Relaxed structures: Fm-3m NaF(100) on I4/mmm Sr4As2O(001)

5 cells of NaF(100) on 2 of Sr4As2O(001), with [031] along [1-10]; the film is strained by −4.8% and −4.8% in the plane and +1.7% along its normal. The learned potential PET-MAD placed the film on the substrate, for up to three pairs of terminations. DFT then relaxed up to 6 Å on each side of the interface, with the rest of the substrate held and the rest of the film rigid, and the same atoms of each slab alone.

The interface (12 As, 40 F, 40 Na, 6 O and 24 Sr atoms), relaxed in r2SCAN+rVV10:
122
Lattice="4.8388 4.8388 0 -4.8388 4.8388 0 0 0 56" pbc="T T F"
Sr 0.001 0.007 7.479
Sr 0.001 4.846 7.479
As 2.416 2.415 8.013
As 2.416 7.254 8.013
O 0 4.838 10.084
O 0 9.676 10.084
Sr -0.003 2.42 10.212
Sr -2.421 4.838 10.209
Sr 2.418 4.838 10.209
Sr -0.003 7.259 10.212
As -2.419 2.419 12.468
As 2.419 2.419 12.468
Sr 0 0 13.078
Sr 0 4.839 13.078
Sr -2.419 2.419 15.58
Sr 2.419 2.419 15.58
As 0 0 16.19
As 0 4.839 16.19
O -2.419 2.419 18.405
Sr 0 2.419 18.405
O 2.419 2.419 18.405
Sr -2.419 4.839 18.405
Sr 2.419 4.839 18.405
Sr 0 7.258 18.405
As 0 0 20.619
As 0 4.839 20.619
Sr -2.419 2.419 21.229
Sr 2.419 2.419 21.229
Sr 0 0 23.731
Sr 0 4.839 23.731
As -2.419 2.419 24.341
As 2.419 2.419 24.341
Sr 0 2.418 26.591
Sr -2.419 4.834 26.593
Sr 2.42 4.841 26.591
Sr 0 7.258 26.591
O 0 -0.001 26.712
O 0 4.838 26.713
As -2.421 7.255 28.667
As -2.419 2.418 28.901
Sr 0.005 4.842 29.324
Sr -0.001 9.675 29.323
Na 2.425 2.465 31.498
F 1.313 4.43 31.805
F -1.297 5.346 31.837
F -0.447 8.431 31.778
F 0.468 1.364 31.864
Na -0.505 3.295 32.114
Na -3.234 4.38 32.096
Na 3.246 5.412 32.078
Na 0.527 6.493 32.061
F -2.415 2.476 32.477
Na 0.494 1.502 34.334
F 2.429 2.475 34.296
Na 1.458 4.409 34.333
Na -1.441 5.379 34.327
Na -0.475 8.28 34.331
F -0.461 3.442 34.42
F -3.379 4.422 34.417
F 3.397 5.359 34.409
F 0.477 6.343 34.406
Na -2.411 2.471 34.589
F 0.49 1.512 36.714
Na 2.428 2.472 36.703
Na -0.466 3.45 36.739
Na -3.387 4.417 36.737
F 1.469 4.41 36.712
F -1.451 5.373 36.715
Na 3.406 5.366 36.737
Na 0.483 6.333 36.736
F -0.472 8.27 36.713
F -2.411 2.471 36.803
Na 0.493 1.504 39.068
Na -2.41 2.471 39.068
F 2.429 2.471 39.068
F -0.475 3.439 39.068
F -3.378 4.407 39.068
Na 1.461 4.407 39.068
Na -1.442 5.375 39.068
F 3.396 5.375 39.068
F 0.493 6.342 39.068
Na -0.475 8.278 39.068
F 0.493 1.504 41.38
F -2.41 2.471 41.38
Na 2.429 2.471 41.38
Na -0.475 3.439 41.38
Na -3.378 4.407 41.38
F 1.461 4.407 41.38
F -1.442 5.375 41.38
Na 3.396 5.375 41.38
Na 0.493 6.342 41.38
F -0.475 8.278 41.38
Na 0.493 1.504 43.693
Na -2.41 2.471 43.693
F 2.429 2.471 43.693
F -0.475 3.439 43.693
F -3.378 4.407 43.693
Na 1.461 4.407 43.693
Na -1.442 5.375 43.693
F 3.396 5.375 43.693
F 0.493 6.342 43.693
Na -0.475 8.278 43.693
F 0.5 1.508 46.014
F -2.403 2.476 46.014
Na 2.434 2.475 46.024
Na -0.469 3.443 46.024
Na -3.372 4.41 46.024
F 1.468 4.411 46.014
F -1.435 5.379 46.014
Na 3.402 5.378 46.024
Na 0.499 6.346 46.024
F -0.467 8.282 46.014
Na 0.493 1.501 48.331
Na -2.41 2.469 48.331
Na 1.461 4.404 48.331
Na -1.442 5.372 48.331
Na -0.475 8.275 48.331
F 2.429 2.469 48.379
F -0.474 3.437 48.379
F -3.377 4.405 48.379
F 3.397 5.373 48.379
F 0.494 6.341 48.379

The strained slab of Fm-3m NaF(100) alone (40 F and 40 Na atoms), relaxed in r2SCAN+rVV10:
80
Lattice="4.8388 4.8388 0 -4.8388 4.8388 0 0 0 30.24" pbc="T T F"
F 0.495 1.492 6.973
F -2.408 2.46 6.975
Na 2.431 2.46 6.99
Na -0.473 3.427 6.987
Na -3.376 4.396 6.993
F 1.462 4.395 6.973
F -1.44 5.363 6.976
Na 3.398 5.364 6.989
Na 0.496 6.332 6.993
F -0.473 8.267 6.974
Na 0.493 1.492 9.308
Na -2.41 2.46 9.314
F 2.429 2.459 9.315
F -0.474 3.427 9.317
F -3.378 4.395 9.317
Na 1.462 4.395 9.311
Na -1.442 5.362 9.313
F 3.397 5.363 9.315
F 0.494 6.331 9.318
Na -0.475 8.265 9.313
F 0.493 1.492 11.644
F -2.41 2.46 11.645
Na 2.428 2.46 11.644
Na -0.474 3.427 11.643
Na -3.379 4.396 11.646
F 1.461 4.396 11.645
F -1.442 5.363 11.646
Na 3.396 5.363 11.643
Na 0.493 6.331 11.647
F -0.475 8.267 11.645
Na 0.494 1.494 13.974
Na -2.41 2.461 13.974
F 2.429 2.461 13.974
F -0.474 3.429 13.974
F -3.377 4.397 13.974
Na 1.461 4.397 13.974
Na -1.442 5.365 13.974
F 3.397 5.365 13.974
F 0.494 6.332 13.974
Na -0.474 8.268 13.974
F 0.494 1.494 16.286
F -2.41 2.461 16.286
Na 2.429 2.461 16.286
Na -0.474 3.429 16.286
Na -3.377 4.397 16.286
F 1.461 4.397 16.286
F -1.442 5.365 16.286
Na 3.397 5.365 16.286
Na 0.494 6.332 16.286
F -0.474 8.268 16.286
Na 0.494 1.494 18.599
Na -2.41 2.461 18.599
F 2.429 2.461 18.599
F -0.474 3.429 18.599
F -3.377 4.397 18.599
Na 1.461 4.397 18.599
Na -1.442 5.365 18.599
F 3.397 5.365 18.599
F 0.494 6.332 18.599
Na -0.474 8.268 18.599
F 0.501 1.498 20.92
F -2.402 2.466 20.92
Na 2.435 2.465 20.93
Na -0.468 3.433 20.93
Na -3.372 4.4 20.93
F 1.469 4.401 20.92
F -1.435 5.369 20.92
Na 3.403 5.368 20.93
Na 0.499 6.336 20.93
F -0.467 8.272 20.92
Na 0.494 1.491 23.237
Na -2.41 2.459 23.237
Na 1.461 4.394 23.237
Na -1.442 5.362 23.237
Na -0.474 8.265 23.237
F 2.43 2.459 23.285
F -0.473 3.427 23.285
F -3.377 4.395 23.285
F 3.398 5.363 23.285
F 0.494 6.33 23.285
